Relaxed structures from a DFT study of these cases:
- the sublimation Al3(C4H9O)3Cl6(s) → Al3(C4H9O)3Cl6(g) (C4H9O has SMILES CCCC[O-]); molecular crystal, 4 formula units per primitive cell, an ordered model of a disordered crystal
- the sublimation 1/3 Al3(C4H9O)3Cl6(s) → AlC4Cl2H9O(g) (C4H9O has SMILES CCCC[O-]); molecular crystal, 4 formula units per primitive cell, an ordered model of a disordered crystal
- solid Al3(C4H9O)3Cl6 (C4H9O has SMILES CCCC[O-]); molecular crystal, 4 formula units per primitive cell, an ordered model of a disordered crystal
- gaseous Al3(C4H9O)3Cl6 (C4H9O has SMILES CCCC[O-]); 4 formula units per primitive cell, an ordered model of a disordered crystal
- gaseous AlC4Cl2H9O, the monomer of Al3(C4H9O)3Cl6 (C4H9O has SMILES CCCC[O-]); 4 formula units per primitive cell, an ordered model of a disordered crystal

They can include metastable forms, forms that only their symmetry keeps from distorting, and reference structures, such as a clean host or a free molecule. Many lattices were held, and may come from another functional.

The crystal (Al3(C4H9O)3Cl6), relaxed in rev-vdW-DF2 with the lattice free:
{"group": "P-1", "cell": {"a": 8.361, "b": 15.856, "c": 18.36, "alpha": 100.19, "beta": 98.02, "gamma": 98.12}, "sites": [["Al", "2i", 0.0253, 0.8962, 0.2396], ["Al", "2i", 0.0259, 0.4401, 0.7505], ["Al", "2i", 0.0928, 0.6154, 0.6875], ["Al", "2i", 0.1049, 0.0854, 0.2009], ["Al", "2i", 0.3857, 0.5122, 0.7288], ["Al", "2i", 0.3906, 0.9731, 0.2281], ["C", "2i", 0.0219, 0.9002, 0.5368], ["C", "2i", 0.0378, 0.6403, 0.8834], ["C", "2i", 0.0527, 0.9472, 0.6776], ["C", "2i", 0.0529, 0.3131, 0.0587], ["C", "2i", 0.0611, 0.0664, 0.3968], ["C", "2i", 0.0626, 0.8089, 0.5352], ["C", "2i", 0.0735, 0.3983, 0.1908], ["C", "2i", 0.1674, 0.3753, 0.0263], ["C", "2i", 0.2329, 0.5141, 0.5775], ["C", "2i", 0.2386, 0.9949, 0.082], ["C", "2i", 0.2947, 0.5897, 0.5431], ["C", "2i", 0.2952, 0.8093, 0.2699], ["C", "2i", 0.3066, 0.0737, 0.053], ["C", "2i", 0.3089, 0.3688, 0.8002], ["C", "2i", 0.3677, 0.6256, 0.0253], ["C", "2i", 0.4098, 0.8693, 0.4089], ["C", "2i", 0.4309, 0.1002, 0.5349], ["C", "2i", 0.4319, 0.4077, 0.8709], ["C", "2i", 0.4423, 0.8276, 0.3319], ["C", "2i", 0.4484, 0.8172, 0.9542], ["C", "2i", 0.4693, 0.2947, 0.464], ["C", "2i", 0.4745, 0.6294, 0.5724], ["C", "2i", 0.4892, 0.107, 0.081], ["C", "2i", 0.491, 0.663, 0.0973], ["Cl", "2i", 0.0691, 0.1609, 0.875], ["Cl", "2i", 0.0742, 0.6325, 0.3591], ["Cl", "2i", 0.079, 0.6028, 0.1608], ["Cl", "2i", 0.0843, 0.907, 0.8861], ["Cl", "2i", 0.0919, 0.1632, 0.6824], ["Cl", "2i", 0.106, 0.3947, 0.4004], ["Cl", "2i", 0.211, 0.7442, 0.7341], ["Cl", "2i", 0.2272, 0.2075, 0.2642], ["Cl", "2i", 0.4405, 0.0875, 0.83], ["Cl", "2i", 0.4463, 0.5584, 0.321], ["Cl", "2i", 0.4933, 0.6226, 0.8128], ["Cl", "2i", 0.4984, 0.931, 0.6759], ["H", "2i", 0.0388, 0.7284, 0.9875], ["H", "2i", 0.0471, 0.2377, 0.4627], ["H", "2i", 0.0604, 0.0995, 0.5156], ["H", "2i", 0.0837, 0.8859, 0.6909], ["H", "2i", 0.0909, 0.588, 0.9055], ["H", "2i", 0.0989, 0.4193, 0.9994], ["H", "2i", 0.0994, 0.0039, 0.4035], ["H", "2i", 0.105, 0.4847, 0.5542], ["H", "2i", 0.1081, 0.7852, 0.4833], ["H", "2i", 0.1089, 0.9701, 0.0585], ["H", "2i", 0.1212, 0.3479, 0.2175], ["H", "2i", 0.122, 0.2682, 0.0844], ["H", "2i", 0.1345, 0.9465, 0.5377], ["H", "2i", 0.1402, 0.686, 0.8729], ["H", "2i", 0.1568, 0.8069, 0.583], ["H", "2i", 0.1677, 0.9916, 0.6796], ["H", "2i", 0.1728, 0.1125, 0.3962], ["H", "2i", 0.1782, 0.4462, 0.1861], ["H", "2i", 0.1891, 0.7718, 0.2857], ["H", "2i", 0.2028, 0.3272, 0.812], ["H", "2i", 0.2161, 0.6401, 0.5511], ["H", "2i", 0.225, 0.3387, 0.9834], ["H", "2i", 0.235, 0.1263, 0.0665], ["H", "2i", 0.2664, 0.4152, 0.0698], ["H", "2i", 0.2737, 0.5739, 0.0341], ["H", "2i", 0.2762, 0.565, 0.4817], ["H", "2i", 0.2828, 0.0546, 0.991], ["H", "2i", 0.3049, 0.6763, 0.0066], ["H", "2i", 0.3091, 0.9418, 0.0709], ["H", "2i", 0.3094, 0.4631, 0.5717], ["H", "2i", 0.3163, 0.7945, 0.9346], ["H", "2i", 0.3203, 0.7741, 0.2166], ["H", "2i", 0.3257, 0.8219, 0.4291], ["H", "2i", 0.3393, 0.2671, 0.4426], ["H", "2i", 0.3465, 0.9252, 0.4039], ["H", "2i", 0.353, 0.0474, 0.552], ["H", "2i", 0.3607, 0.1537, 0.5321], ["H", "2i", 0.3634, 0.3302, 0.7573], ["H", "2i", 0.3712, 0.4443, 0.9129], ["H", "2i", 0.4125, 0.2874, 0.9128], ["H", "2i", 0.4286, 0.5978, 0.9794], ["H", "2i", 0.4291, 0.6971, 0.1401], ["H", "2i", 0.4419, 0.9467, 0.932], ["H", "2i", 0.4492, 0.4216, 0.4379], ["H", "2i", 0.4536, 0.0758, 0.478], ["H", "2i", 0.4541, 0.1321, 0.684], ["H", "2i", 0.459, 0.7578, 0.5482], ["H", "2i", 0.4696, 0.5453, 0.1414], ["H", "2i", 0.4698, 0.836, 0.016], ["H", "2i", 0.4823, 0.7644, 0.3348], ["H", "2i", 0.4849, 0.3155, 0.5256], ["H", "2i", 0.4869, 0.8721, 0.8572], ["H", "2i", 0.4883, 0.2383, 0.0608], ["H", "2i", 0.4941, 0.6526, 0.634], ["O", "2i", 0.0207, 0.5553, 0.7559], ["O", "2i", 0.0272, 0.0131, 0.2597], ["O", "2i", 0.2382, 0.5442, 0.6603], ["O", "2i", 0.2438, 0.8917, 0.2543], ["O", "2i", 0.2451, 0.4384, 0.7658], ["O", "2i", 0.2483, 0.0172, 0.1657]]}

A free molecule (3 Al, 12 C, 6 Cl, 27 H and 3 O atoms), relaxed in rev-vdW-DF2:
51
pbc="F F F"
H -4.322 2.866 -3.715
H -4.078 4.501 -3.058
H -4.743 3.214 -2.023
H 5.176 -3.628 -2.648
H 3.483 -3.389 -3.136
H 3.86 -4.045 -1.527
H -0.613 -2.891 4.638
H 0.253 -3.95 3.505
H -1.172 -4.552 4.384
H -0.009 3.612 -1.431
H -0.483 4.025 0.248
H 3.596 0.025 0.183
H 3.185 0.69 -1.426
H -1.936 -0.463 3.06
H -0.265 -0.88 3.54
H -2.575 1.955 -2.178
H -1.885 3.224 -3.203
H 4.942 -1.849 -0.891
H 4.569 -1.197 -2.492
H -2.638 -2.917 3.117
H -1.837 -4.068 2.05
H -2.887 3.66 -0.319
H -2.157 4.895 -1.344
H 2.483 -2.138 -0.426
H 2.106 -1.5 -2.04
H -0.066 -2.355 1.514
H -1.704 -1.882 1.012
Cl 1.124 1.781 -2.989
Cl -0.975 -0.839 -1.744
Cl -3.467 0.556 0.718
Cl -1.875 3.131 2.558
Cl 1.912 2.532 2.164
Cl 2.422 -1 2.635
O -0.694 2.014 -0.271
O 1.564 0.372 -0.15
O -0.427 0.318 1.838
C -4.014 3.427 -2.821
C 4.184 -3.319 -2.29
C -0.747 -3.674 3.876
C -0.766 3.46 -0.65
C 2.892 -0.045 -0.662
C -0.952 -0.79 2.688
C -2.603 3.04 -2.384
C 4.214 -1.902 -1.719
C -1.649 -3.218 2.726
C -2.157 3.808 -1.138
C 2.84 -1.452 -1.215
C -1.066 -2.071 1.889
Al 0.238 0.833 -1.316
Al -1.654 1.52 1.212
Al 1.375 0.557 1.652

A free molecule (3 Al, 12 C, 6 Cl, 27 H and 3 O atoms), relaxed in rev-vdW-DF2:
51
pbc="F F F"
H 4.331 -0.741 -5.04
H 4.007 0.509 -3.814
H 3.38 0.703 -5.457
H -4.406 -0.923 2.705
H -4.004 -2.581 3.206
H -4.008 -2.148 1.479
H -3.818 2.564 2.159
H -4.021 2.834 0.413
H -4.212 4.188 1.551
H 3.031 -2.105 -1.103
H 3.588 -0.558 -1.793
H 0.395 -1.818 3.3
H 0.746 -3.138 2.136
H 0.361 3.357 0.015
H 0.562 3.028 1.762
H 1.511 -0.054 -3.969
H 1.877 -1.274 -5.175
H -2.075 -0.592 1.85
H -2.045 -0.995 3.573
H -1.774 4.055 2.147
H -1.977 4.324 0.409
H 3.344 -2.482 -3.461
H 1.611 -2.502 -3.14
H -1.608 -3.021 1.291
H -1.527 -3.388 3.014
H -1.482 1.589 1.729
H -1.662 1.864 -0.021
Cl 0.724 -3.722 -0.687
Cl -1.616 -1.033 -1.157
Cl 0.054 2.015 -2.544
Cl 3.422 2.095 -1.444
Cl 3.472 -0.206 1.688
Cl 0.716 0.937 3.69
O 1.575 -0.607 -1.233
O 0.482 -1.242 1.298
O 0.932 1.404 0.495
C 3.572 -0.036 -4.665
C -3.756 -1.783 2.488
C -3.631 3.279 1.342
C 2.778 -1.3 -1.806
C 0.121 -2.254 2.328
C 0.155 2.634 0.819
C 2.288 -0.774 -4.283
C -2.28 -1.399 2.572
C -2.139 3.586 1.215
C 2.487 -1.835 -3.194
C -1.358 -2.582 2.275
C -1.322 2.325 0.922
Al 0.276 -1.662 -0.471
Al 1.509 1.225 -1.232
Al 1.411 0.239 1.816

A free molecule (1 Al, 4 C, 2 Cl, 9 H and 1 O atoms), relaxed in rev-vdW-DF2:
17
pbc="F F F"
H 2.344 -1.962 -0.688
H 2.246 -0.688 -1.924
H 0.993 -1.945 -1.844
H -0.254 2.024 0.507
H -1.589 2.067 -0.678
H 0.28 -1.088 0.415
H 1.514 0.18 0.34
H -0.85 -0.122 -1.612
H 0.408 1.125 -1.723
Cl -0.07 0.796 3.579
Cl -3.005 -1.259 3.114
O -1.796 0.636 0.774
Al -1.618 0.097 2.358
C 1.651 -1.306 -1.234
C -0.944 1.394 -0.088
C 0.836 -0.432 -0.282
C -0.146 0.484 -1.013

A free molecule (1 Al, 4 C, 2 Cl, 9 H and 1 O atoms), relaxed in rev-vdW-DF2:
17
pbc="F F F"
H 2.887 0.007 -1.2
H 2.775 -1.222 0.081
H 2.761 0.505 0.503
H -1.645 -1.312 0.147
H -1.757 -0.844 1.866
H 0.566 0.779 -0.703
H 0.557 -0.944 -1.111
H 0.497 0.208 1.745
H 0.532 -1.52 1.345
Cl -2.503 0.268 -2.642
Cl -2.7 3.464 -0.967
O -1.845 0.73 0.556
Al -2.297 1.422 -0.909
C 2.411 -0.232 -0.238
C -1.324 -0.559 0.893
C 0.887 -0.218 -0.346
C 0.197 -0.532 0.981
